Relaxed surfaces of CaGe2O5 (P-1)

Miller indices refer to the conventional cell with roughly a = 5.4 Å, b = 5.5 Å, c = 6.9 Å, alpha = 104.8°, beta = 102.1°, gamma = 106.8°. A slab's termination, or an adsorbate's site, needn't be the most stable one. Unless it was free, the lattice is the bulk crystal's, which may come from another functional.

A (10-1) slab (6 Ca, 12 Ge and 30 O atoms), relaxed in r2SCAN with the first 19 atoms held:
48
Lattice="5.5356 0 0 2.1713 7.0704 0 0 0 29.2808" pbc="T T F"
O 5.633 2.687 12.081
O 3.036 3.649 12.155
Ca 1.151 0.441 12.48
Ge 3.974 2.323 12.981
Ca 6.797 4.206 13.483
O 4.912 0.998 13.808
O 2.315 1.96 13.882
O 2.767 5.901 14.324
O 4.565 3.512 14.431
O 5.622 6.032 14.475
Ge 4.201 5.148 14.982
Ge 7.047 7.02 15.304
Ge 2.185 1.822 15.626
O 0.764 0.939 16.134
O 1.822 3.458 16.177
O 3.62 1.069 16.284
O 4.071 5.01 16.727
O 7.01 5.972 16.8
Ca 5.125 2.765 17.126
O 5.294 1.156 7.514
Ca 3.14 1.933 8.486
Ge 0.013 0.023 8.756
O 3.066 5.622 8.986
O 5.978 6.881 9.247
O 4.368 3.408 9.664
O 1.777 3.5 9.725
O 0.716 1.06 10.079
Ge 5.852 2.783 10.349
Ge 3.097 4.594 10.568
Ge 5.837 6.557 10.976
O 4.407 5.667 11.395
O 7.275 5.713 11.511
O 3.366 1.078 11.633
Ge 2.406 4.674 17.611
Ca 5.267 6.439 18.274
O 3.377 3.34 18.397
O 6.327 4.13 18.528
O 4.569 1.104 19.146
O 2.961 5.85 19.092
O 1.966 1.199 19.326
Ge 3.283 2.353 19.839
Ge 0.464 0.364 19.912
Ge 6.121 3.993 20.285
O 5.652 5.577 20.749
O 4.672 3.067 20.844
O 2.12 3.366 20.935
Ca 3.575 5.146 21.513
O 0.575 0.076 21.573

A (01-4) slab (14 Ca, 28 Ge and 70 O atoms), relaxed in r2SCAN:
112
Lattice="5.4236 0 0 2.3778 19.9238 0 0 0 26.694" pbc="T T F"
O 6.504 15.289 7.12
O 1.712 3.904 7.291
O 2.739 0.414 7.505
Ca 3.33 2.498 7.721
O 5.178 12.85 7.778
O 4.587 17.404 7.919
O 5.71 6.36 8.204
Ge 5.544 14.612 8.307
Ca 2.475 16.669 8.329
Ge 1.6 5.155 8.408
O 2.778 6.561 8.468
O 3.32 10.037 8.457
Ge 5.1 18.938 8.454
Ge 4.302 11.574 8.556
Ca 1.336 8.401 8.718
O 4.236 4.246 8.823
O 3.877 14.869 9.018
Ge 4.279 5.984 9.238
O 6.838 18.725 9.245
O 5.567 10.559 9.303
O 3.136 12.274 9.711
O 6.517 15.02 9.778
O 4.79 7.891 9.871
O 3.958 1.302 10.047
O 4.077 19.085 9.986
Ge 0.062 0.032 10.143
O 1.026 1.624 10.139
O 1.468 4.635 10.111
Ge 4.109 9.45 10.091
Ge 3.585 13.856 10.433
Ca 5.044 3.38 10.723
O 2.33 9.249 10.751
O 3.975 5.644 11.001
Ge 2.535 1.546 11.077
Ca 6.68 11.561 11.173
O 5.096 13.392 11.257
O 4.758 10.194 11.577
Ge 6.2 14.937 11.616
O 4.537 15.984 11.588
O 2.946 3.124 11.732
Ge 2.367 4.93 11.714
O 1.563 6.676 11.719
O 2.387 13.828 11.701
O 7.164 16.53 11.821
Ca 5.608 18.283 11.807
O 7.547 19.517 11.818
Ge 2.063 8.253 12.207
O 2.326 0.472 12.451
O 0.695 4.35 12.597
Ge 3.246 16.464 12.713
Ca 5.05 6.441 12.989
O 3.538 8.292 13.16
O 3.216 5.188 13.319
O 6.222 8.737 13.339
Ge 4.614 9.87 13.347
O 3.796 18.026 13.307
Ge 3.091 19.831 13.347
O 5.431 1.713 13.387
O 3.005 11.002 13.355
O 6.011 14.551 13.375
O 5.69 11.447 13.534
Ca 4.178 13.298 13.705
Ge 0.558 3.275 13.981
O 3.108 15.389 14.097
O 6.901 19.267 14.243
Ge 1.741 11.486 14.487
O 1.681 0.222 14.876
Ca 3.62 1.456 14.887
O 2.063 3.209 14.873
O 1.416 5.911 14.993
O 2.241 13.063 14.975
Ge 6.861 14.809 14.98
O 6.281 16.615 14.962
O 4.69 3.756 15.106
Ge 3.027 4.802 15.078
O 4.469 9.545 15.117
O 4.132 6.348 15.437
Ca 2.547 8.178 15.521
Ge 6.692 18.193 15.617
O 5.252 14.096 15.693
O 1.474 10.49 15.943
Ca 4.184 16.359 15.971
Ge 5.642 5.883 16.261
Ge 5.118 10.289 16.603
O 2.336 15.104 16.583
O 2.777 18.116 16.555
O 5.269 18.437 16.647
Ge 3.742 19.707 16.551
O 5.15 0.654 16.708
O 4.438 11.848 16.822
O 2.71 4.719 16.916
O 6.091 7.465 16.983
O 2.389 1.014 17.449
O 3.66 9.18 17.391
Ge 4.949 13.756 17.456
O 5.35 4.87 17.676
O 4.991 15.493 17.871
Ca 2.467 11.338 17.976
Ge 4.925 8.165 18.138
Ge 4.127 0.801 18.24
O 5.907 9.702 18.237
O 6.449 13.179 18.226
Ge 2.203 14.584 18.286
Ca 1.329 3.07 18.365
Ge 3.683 5.127 18.387
O 3.518 13.379 18.49
O 4.64 2.335 18.775
O 4.049 6.889 18.916
Ca 5.897 17.241 18.973
O 6.488 19.325 19.189
O 2.092 15.835 19.403
O 2.723 4.45 19.574

A (1-10) slab (6 Ca, 12 Ge and 30 O atoms), relaxed in r2SCAN with the first 19 atoms held:
48
Lattice="6.5398 0 0 -2.7085 6.3266 0 0 0 28.1809" pbc="T T F"
O 4.329 5.027 11.904
O 1.833 6.166 11.882
O 0.264 3.938 12.083
Ge 6.352 0.275 12.511
Ge 4.998 3.438 12.511
O 3.192 2.938 12.939
O 1.623 0.709 13.14
O 5.666 1.849 13.118
Ca 0.903 5.188 14.014
Ge 2.375 1.957 14.134
O 3.146 5.927 14.241
O -1.211 4.058 14.327
O 1.303 2.956 15.089
O 3.486 1.086 15.176
Ge 4.257 5.056 15.282
Ca 5.729 1.825 15.403
O 0.966 5.164 16.298
O -1.531 6.304 16.277
O 3.44 4.076 16.478
O 0.861 5.063 7.408
O 3.347 3.895 7.684
Ge 1.753 3.549 8.158
Ge 3.4 0.186 8.318
O 2.258 1.482 8.368
O 0.067 2.97 8.584
O 5.071 0.549 8.844
Ca 4.282 4.922 9.444
Ge -0.686 1.874 9.702
O -0.013 5.817 9.904
O 2.141 3.897 10.003
O 4.691 2.798 10.655
O 0.357 0.978 10.786
Ge 1.088 4.917 10.938
Ca 2.556 1.7 10.99
Ge 2.857 0.373 16.845
Ge 1.658 3.549 16.955
O -0.06 2.898 17.354
O 2.484 1.993 17.52
O 4.988 0.59 18.016
O -0.158 5.965 18.502
Ca 4.319 5.129 18.555
Ge -0.681 2.037 18.826
O 2.045 4.211 18.802
Ge 1.419 5.799 19.258
O 4.686 3.107 19.494
O 0.521 1.189 19.695
Ca 2.634 1.983 19.879
O 4.019 0.252 20.734

A (100) slab (6 Ca, 12 Ge and 30 O atoms), relaxed in r2SCAN:
48
Lattice="5.5356 0 0 -1.8028 6.6417 0 0 0 31.0651" pbc="T T F"
O -1.303 6.003 7.864
Ca -0.659 4.142 8.894
Ge 0.229 0.575 9.025
O 4.373 1.725 9.017
O 1.51 1.751 9.306
O 3.022 3.688 10.081
Ge 3.036 1.772 10.324
O 3.761 6.147 10.484
O 1.179 6.545 10.633
Ge 2.274 5.125 10.84
O 0.544 4.229 10.988
O 4.375 1.988 11.762
O 1.809 1.843 11.991
Ge 0.357 2.817 12.04
Ca -0.429 6.102 12.266
O 2.758 4.846 12.581
O 0.063 3.57 13.632
Ca 3.282 2.522 13.771
O 2.813 0.06 14.067
Ge 2.436 5.697 14.102
O 0.114 0.065 14.234
O 2.277 4.375 15.218
O 1.587 1.947 15.257
Ge 1.511 0.144 15.533
Ge 0.61 3.465 15.533
O 4.478 2.556 15.847
O -0.367 4.983 15.808
O 2.908 0.224 16.831
O 0.209 0.229 16.998
Ge 4.319 1.233 16.963
Ca 3.473 4.409 17.294
O 1.156 3.36 17.434
O 3.997 2.085 18.484
Ca 1.649 0.828 18.799
Ge 0.863 4.113 19.025
O -0.59 5.088 19.074
O 2.38 4.943 19.303
O 0.676 2.702 20.077
Ge 4.481 1.806 20.225
O 0.04 0.385 20.432
O 2.994 0.783 20.582
Ge 3.719 5.158 20.741
O 3.733 3.242 20.984
O -0.291 5.179 21.759
O 2.382 5.206 22.048
Ge 0.99 6.356 22.04
Ca 1.879 2.788 22.172
O 2.522 0.927 23.201

A (010) slab (6 Ca, 12 Ge and 30 O atoms), relaxed in r2SCAN:
48
Lattice="5.4236 0 0 1.4259 6.7327 0 0 0 31.3804" pbc="T T F"
O 1.402 4.292 7.947
O 5.01 1.987 9.071
Ge 0.995 3.11 9.101
Ca 1.738 6.22 9.052
O 2.176 1.852 9.524
O 5.248 6.682 10.166
Ge 3.775 1.866 10.446
O 6.142 4.278 10.474
O 3.62 3.731 10.796
Ge 4.63 5.205 10.97
O 2.87 6.023 11.23
O 5.231 1.713 11.832
O 2.687 1.725 12.144
Ge 1.23 0.752 12.192
Ca 1.917 4.029 12.346
O 5.242 5.457 12.665
O 0.898 0.205 13.842
Ca 4.175 1.352 13.962
O 3.388 3.801 14.152
Ge 4.833 4.775 14.24
O 6.133 3.631 14.498
O 4.638 6.163 15.263
O 2.413 1.843 15.401
Ge 1.523 0.273 15.69
Ge 2.236 3.64 15.69
O 2.059 5.437 15.98
O 5.257 1.116 16.118
O 3.763 3.648 16.883
Ge 5.063 2.504 17.14
O 1.083 3.479 17.229
Ca 5.72 5.928 17.419
O 2.148 0.342 17.538
O 4.653 1.822 18.715
Ca 2.555 3.251 19.034
O 1.785 5.554 19.237
Ge 3.241 6.527 19.188
O 4.665 5.567 19.548
O 1.602 1.256 20.151
Ge 5.265 2.074 20.411
O 0.852 3.548 20.584
O 3.753 3.001 20.906
Ge 6.121 5.414 20.934
O 4.648 0.597 21.215
O 2.296 5.427 21.856
Ca 2.733 1.059 22.328
Ge 3.477 4.17 22.28
O 4.885 5.292 22.31
O 3.07 2.988 23.434

A (011) slab (8 Ca, 16 Ge and 40 O atoms), relaxed in r2SCAN with the first 27 atoms held:
64
Lattice="5.4236 0 0 -0.168 9.8963 0 0 0 29.374" pbc="T T F"
O 3.817 8.73 12.123
Ge 3.375 2.536 12.538
O 1.143 8.77 12.563
O 3.204 4.267 12.718
Ge 1.523 5.246 12.8
O 5.266 6.226 12.882
O 1.903 1.722 13.037
Ge 5.094 7.957 13.062
O 4.653 1.762 13.477
O 0.68 4.054 13.898
Ca 2.659 9.589 14.194
O 2.247 6.23 14.285
Ge 0.81 2.337 14.494
O 4.629 8.34 14.703
Ca 4.217 4.982 14.794
O 0.94 0.621 15.089
O 2.391 2.912 15.511
Ge 1.781 6.614 15.926
O 5.141 2.952 15.95
O 1.61 8.345 16.105
Ge -0.071 9.324 16.188
O 3.84 0.408 16.27
Ge 3.668 2.138 16.449
O 0.309 5.8 16.425
O 3.059 5.84 16.864
O 4.51 8.132 17.286
Ca 1.233 3.77 17.581
O -0.085 7.941 7.519
Ca 1.601 6.521 8.156
O 0.247 4.82 8.765
Ge 4.742 8.433 9.015
O 4.566 0.337 9.187
O 1.753 2.201 9.237
O 2.91 4.824 9.157
O 3.214 7.679 9.55
Ge 1.494 3.991 9.617
Ge 3.083 1.163 9.709
O 0.497 7.696 10.182
O 1.96 9.843 10.481
Ca 4.384 5.5 10.628
O 3.929 2.169 10.916
Ge 2.178 8.094 11.078
O 0.913 4.122 11.32
Ca 0.34 0.836 11.489
O 2.364 6.416 11.659
O 0.917 0.376 17.642
Ge 4.694 6.461 17.953
O 3.136 2.49 18.086
Ca 2.589 8.895 18.163
O 4.86 4.778 18.678
O 0.915 7.022 18.756
Ge 0.411 0.88 19.22
O 0.156 2.578 19.283
Ge 3.873 3.471 19.431
O 3.594 7.053 19.456
O 4.335 0.052 19.622
O 2.361 4.521 19.581
Ge 2.04 6.229 19.927
O 1.668 0.193 20.283
O 3.426 2.483 20.881
Ge 3.277 0.74 20.988
Ca 5.034 8.046 21.162
O 1.421 6.745 21.419
O 3.662 9.624 22.206

A (01-1) slab (6 Ca, 12 Ge and 30 O atoms), relaxed in r2SCAN with the first 20 atoms held:
48
Lattice="5.4236 0 0 -2.4038 6.9948 0 0 0 29.0444" pbc="T T F"
O 4.456 2.528 11.949
O 1.556 3.725 11.862
O 1.437 1.171 12.302
O 2.519 5.986 12.419
O -0.155 5.571 12.567
Ge -1.432 6.672 13.082
Ge 1.426 4.729 13.376
Ge 4.284 2.785 13.671
O 3.007 3.887 14.186
O 0.333 3.471 14.334
O 3.819 1.291 14.45
O -1.604 6.929 14.804
O 1.296 5.733 14.891
Ca 1.849 2.095 15.533
Ge 4.543 0.098 15.773
Ca -0.591 5.096 16.013
O 2.862 0.262 16.742
O -0.038 1.459 16.655
O 2.863 5.9 17.095
O 0.925 3.72 17.211
O 0.772 0.917 7.531
O 1.612 3.619 7.609
O 3.569 1.358 7.663
Ge 2.014 1.981 8.163
O -1.063 5.366 8.421
Ge 4.835 0.459 8.521
Ge 0.465 4.648 8.526
O 1.668 5.92 9.123
O -0.022 3.514 9.807
O 2.25 2.086 9.93
O -0.143 0.889 10.17
Ca 3.354 4.379 10.415
Ge 0.694 2.368 11.029
Ca 3.395 0.395 11.318
O 3.708 3.298 17.413
Ge 2.403 4.407 17.86
Ge -0.134 2.441 18.198
Ge 2.66 0.531 18.458
O 1.441 1.663 19.008
O -0.373 6.007 19.077
O 4.138 1.183 19.19
O 2.184 4.653 19.547
O -0.193 3.379 19.804
Ge 0.164 5.034 20.536
Ca 3.027 6.574 20.474
Ca 3.193 3.04 20.684
O 1.15 6.11 21.449
O -1.3 4.875 21.508

A (001) slab (8 Ca, 16 Ge and 40 O atoms), relaxed in r2SCAN:
64
Lattice="5.5356 0 0 -2.4124 10.3878 0 0 0 27.6671" pbc="T T F"
O -0.533 4.679 8.071
O 2.177 5.304 8.063
O 1.137 9.834 8.158
Ca 2.099 7.473 8.338
O -1.808 9.739 8.336
Ge 3.638 5.059 8.949
O 4.67 1.934 9.018
Ca 0.967 3.533 9.036
Ge 4.822 0.229 9.053
O 0.082 7.806 9.095
Ge -0.28 9.69 9.269
O 2.194 1.187 9.814
O 3.572 6.537 10.01
O 3.039 3.864 10.22
Ge 3.602 2.197 10.601
Ge -0.389 7.275 10.784
O 4.47 0.042 10.865
O -0.767 9.22 10.885
O 0.31 5.41 10.958
O -0.191 2.65 11.292
O 1.375 7.709 11.435
Ca 1.041 0.721 12.148
Ca 2.566 5.874 12.096
O 2.868 2.047 12.232
Ge -0.025 4.163 12.175
Ge 1.559 9.23 12.228
O -1.166 7.202 12.398
O 1.419 4.17 13.15
O 4.094 4.377 13.167
O 2.979 9.409 13.236
O 0.212 9.584 13.316
Ge 2.839 3.039 13.792
Ge -1.15 8.248 13.875
O 1.477 1.703 14.351
O 4.246 1.878 14.431
O 3.131 6.909 14.5
O 0.27 7.117 14.517
O 2.855 4.085 15.269
Ge 0.13 2.056 15.439
O -1.179 9.24 15.435
Ca 3.06 0.178 15.52
Ge 1.714 7.124 15.492
Ca -0.877 5.413 15.571
O 0.314 3.578 16.232
O 1.88 8.637 16.375
O 1.379 5.876 16.709
O 5.167 0.857 16.802
O 2.456 2.067 16.782
Ge 2.077 4.012 16.883
Ge -1.913 9.09 17.066
O -1.351 7.423 17.447
O 3.653 4.749 17.657
O -0.505 10.1 17.853
Ge 1.968 1.597 18.398
Ge 4.815 0.67 18.614
O 1.607 3.481 18.572
Ca 0.722 7.754 18.631
O 2.554 9.353 18.649
Ge 3.587 6.228 18.718
O 3.497 1.548 19.332
Ca -0.41 3.813 19.329
O 0.552 1.453 19.509
O -0.488 5.983 19.604
O 2.222 6.608 19.597

A (1-12) slab (8 Ca, 16 Ge and 40 O atoms), relaxed in r2SCAN with the first 28 atoms held:
64
Lattice="6.5398 0 0 -2.5207 10.6707 0 0 0 24.966" pbc="T T F"
O 2.02 3.86 10.466
O 4.329 5.395 10.754
Ca 1.091 1.549 10.869
Ge 3.218 6.747 10.881
O 4.035 8.288 11.011
Ge 3.831 3.588 11.18
Ge -0.699 8.924 11.18
O 1.107 9.56 11.35
Ge 4.445 0.429 11.479
Ca 0.032 5.628 11.492
O 3.334 1.781 11.606
O 5.642 3.317 11.895
O -1.367 10.325 12.145
O 2.146 6.526 12.245
O -0.368 7.779 12.721
O 3.146 3.981 12.821
O 5.197 0.318 13.071
O 0.965 1.854 13.36
Ge -0.146 3.206 13.487
Ca 1.746 8.678 13.474
O 0.671 4.746 13.616
Ge 0.468 0.047 13.786
Ge 2.477 5.382 13.786
O 4.283 6.018 13.955
Ca 3.208 2.086 14.097
Ge -1.44 7.559 14.085
O 3.989 8.911 14.212
O -0.242 10.446 14.5
O 2.489 4.147 7.529
O 4.997 0.166 7.834
O -1.252 7.292 7.86
O 1.199 8.633 7.997
Ca 4.258 5.245 8.286
O 0.306 2.38 8.621
Ge 0.312 7.134 8.647
Ca 3.718 8.833 8.587
Ge 0.727 10.247 8.559
Ge 1.352 3.881 8.745
Ge 5.102 1.701 8.843
O 0.198 5.296 8.815
O 3.165 1.25 9
O 2.527 6.812 9.254
O 4.576 3.27 9.506
O -0.827 9.851 9.476
O 5.637 0.67 10.256
O 0.024 7.482 10.334
O 1.754 6.824 14.632
O 5.201 2.965 14.71
O 6.262 0.365 15.46
O 2.605 4.454 15.49
O -0.749 7.494 15.712
O 1.134 2.385 15.966
Ge 5.737 1.934 16.123
O 1.581 9.01 16.151
Ge 0.426 10.425 16.221
O 3.993 1.255 16.345
Ge 1.466 7.172 16.319
Ge 1.051 4.059 16.407
Ca 4.6 5.473 16.379
Ca 4.06 9.061 16.68
O 0.579 5.673 16.969
O -0.698 3.469 17.132
O 3.03 7.014 17.106
O -0.71 10.159 17.437

A (1-22) slab (10 Ca, 20 Ge and 50 O atoms), relaxed in r2SCAN with the first 28 atoms held:
80
Lattice="7.6188 0 0 1.5871 10.5455 0 0 0 26.633" pbc="T T F"
O 7.875 3.504 11.722
O 3.474 7.557 11.732
O 8.701 8.561 11.714
Ge 2.106 0.396 12.036
Ca 6.595 5.529 12.047
O 3.319 1.66 12.136
O 5.932 7.799 12.234
Ca 2.656 3.93 12.323
Ge 7.145 9.063 12.334
O 5.777 1.902 12.638
O 1.375 5.955 12.648
O 0.55 0.898 12.656
O 4.198 9.743 13.227
Ge 7.36 2.512 13.317
Ge 4.344 7.785 13.317
O 4.49 5.826 13.406
O 1.324 3.122 13.995
O 6.551 4.126 13.977
O 7.313 9.614 13.985
Ca 4.445 1.094 14.31
Ge 1.543 6.506 14.299
O 2.756 7.77 14.399
O 3.782 3.364 14.497
Ge 4.995 4.627 14.597
Ca 2.094 10.04 14.586
O 6.844 1.52 14.911
O 7.606 7.008 14.919
O 5.214 8.012 14.901
O 7.302 6.773 7.527
Ge 6.735 8.465 7.504
O 7.792 9.763 7.482
Ca 5.592 2.165 7.849
O 5.105 8.613 7.768
O 1.25 0.649 7.928
O 4.264 3.874 8.021
O 7.268 4.02 8.743
Ge 7.03 5.772 8.945
Ge 2.392 1.099 9.074
O 4.125 1.254 9.283
Ca 9.051 9.847 9.422
O 2.31 7.83 9.456
Ge 4.11 4.583 9.561
O 5.386 5.929 9.629
O 6.608 1.634 9.892
O 1.855 2.6 9.866
Ca 4.472 8.179 9.876
Ge 7.783 2.933 10.087
O 2.739 5.267 10.402
O 7.866 6.31 10.353
O 3.585 10.379 10.377
O 4.769 3.498 10.849
Ge 1.92 6.992 10.975
Ge 4.954 1.612 11.052
O 6.649 10.287 11.137
O 2.039 5.282 15.496
Ge 2.147 3.412 15.581
Ge 6.768 8.577 15.658
O 2.332 1.526 15.784
O 5.949 10.303 16.231
O 5.103 5.19 16.256
O 8.441 9.259 16.28
Ge 6.936 2.091 16.546
O 8.112 3.389 16.741
O 5.246 2.423 16.767
Ca 4.216 7.39 16.757
O 3.302 9.64 17.004
Ge 2.991 0.44 17.072
Ca 7.256 5.722 17.211
O 6.378 7.739 17.177
O 2.976 3.77 17.35
Ge 4.709 3.925 17.559
Ge 1.658 9.797 17.688
O 7.452 1.004 17.89
O 2.837 1.15 18.612
O 5.851 4.375 18.705
Ca 1.509 2.859 18.784
O 3.583 6.957 18.865
Ge 1.953 7.104 19.13
O 1.386 8.796 19.106
O 0.896 5.806 19.151

A (12-2) slab (10 Ca, 20 Ge and 50 O atoms), relaxed in r2SCAN with the first 30 atoms held:
80
Lattice="7.6188 0 0 0.6073 11.5638 0 0 0 25.0741" pbc="T T F"
O 6.288 8.448 10.689
O 2.207 2.794 10.862
Ge 2.668 6.096 10.863
Ca 2.251 0.41 10.966
O 7.057 3.675 11.136
O 3.173 7.774 11.06
O 4.19 10.162 11.373
O 4.599 3.433 11.637
O 1.732 9.92 11.875
Ca 5.931 1.621 12.045
O 5.615 5.821 11.95
Ge 6.12 7.499 12.148
O 6.581 10.801 12.148
O 2.5 5.147 12.321
Ge 3.016 3.281 12.537
Ge 3.319 9.063 12.537
O 3.531 1.416 12.753
O 7.676 7.326 12.926
Ge 8.137 10.628 12.926
Ca 7.72 4.941 13.029
O 0.416 0.742 13.124
O 4.907 8.207 13.199
O 1.433 3.129 13.437
O 2.449 7.965 13.701
O 6.593 2.888 13.938
O 3.466 10.352 14.014
Ca 3.781 6.153 14.109
Ge 3.364 0.467 14.211
O 3.824 3.769 14.212
O 7.969 9.678 14.385
O 3.811 0.156 7.2
O 1.763 5.858 7.532
O 6.567 0.765 7.644
O 2.813 8.899 7.631
Ca 2.978 4.121 7.904
Ge 3.628 10.342 7.976
O 7.213 7.327 8.14
Ge 4.9 1.078 8.279
O 4.589 2.734 8.307
Ge 0.327 5.755 8.493
O 0.808 3.705 8.563
Ca 5.122 7.453 8.773
O 2.307 11.38 8.786
Ge 7.579 0.118 8.881
O 4.99 9.714 8.909
O 6.227 5.236 9.108
Ca 1.18 8.451 9.267
O 7.496 10.285 9.6
O 3.866 5.366 9.789
O 4.814 0.5 10
Ge 0.65 2.997 10.103
O 0.075 1.298 10.218
O 1.04 6.146 10.202
Ge 5.79 10.244 10.5
Ge 5.448 4.615 10.577
Ge 0.584 1.948 14.498
Ge 0.849 7.882 14.574
O 4.991 0.417 14.872
O 5.957 5.265 14.856
Ge 5.382 3.566 14.971
O 1.218 6.063 15.074
O 2.165 1.197 15.285
O 6.761 7.842 15.474
Ca 5.459 9.675 15.807
O 7.424 1.327 15.966
Ge 6.072 6.445 16.193
O 1.649 8.413 16.165
O 4.332 6.746 16.288
Ca 1.517 10.674 16.301
O 5.223 2.857 16.511
Ge 5.705 0.807 16.581
O 1.442 3.829 16.767
Ge 1.132 5.485 16.795
O 7.045 10.799 16.934
Ge 3.011 7.785 17.098
Ca 3.053 2.442 17.17
O 7.083 5.798 17.43
O 3.826 9.227 17.443
O 4.269 0.705 17.542
O 2.22 6.407 17.874
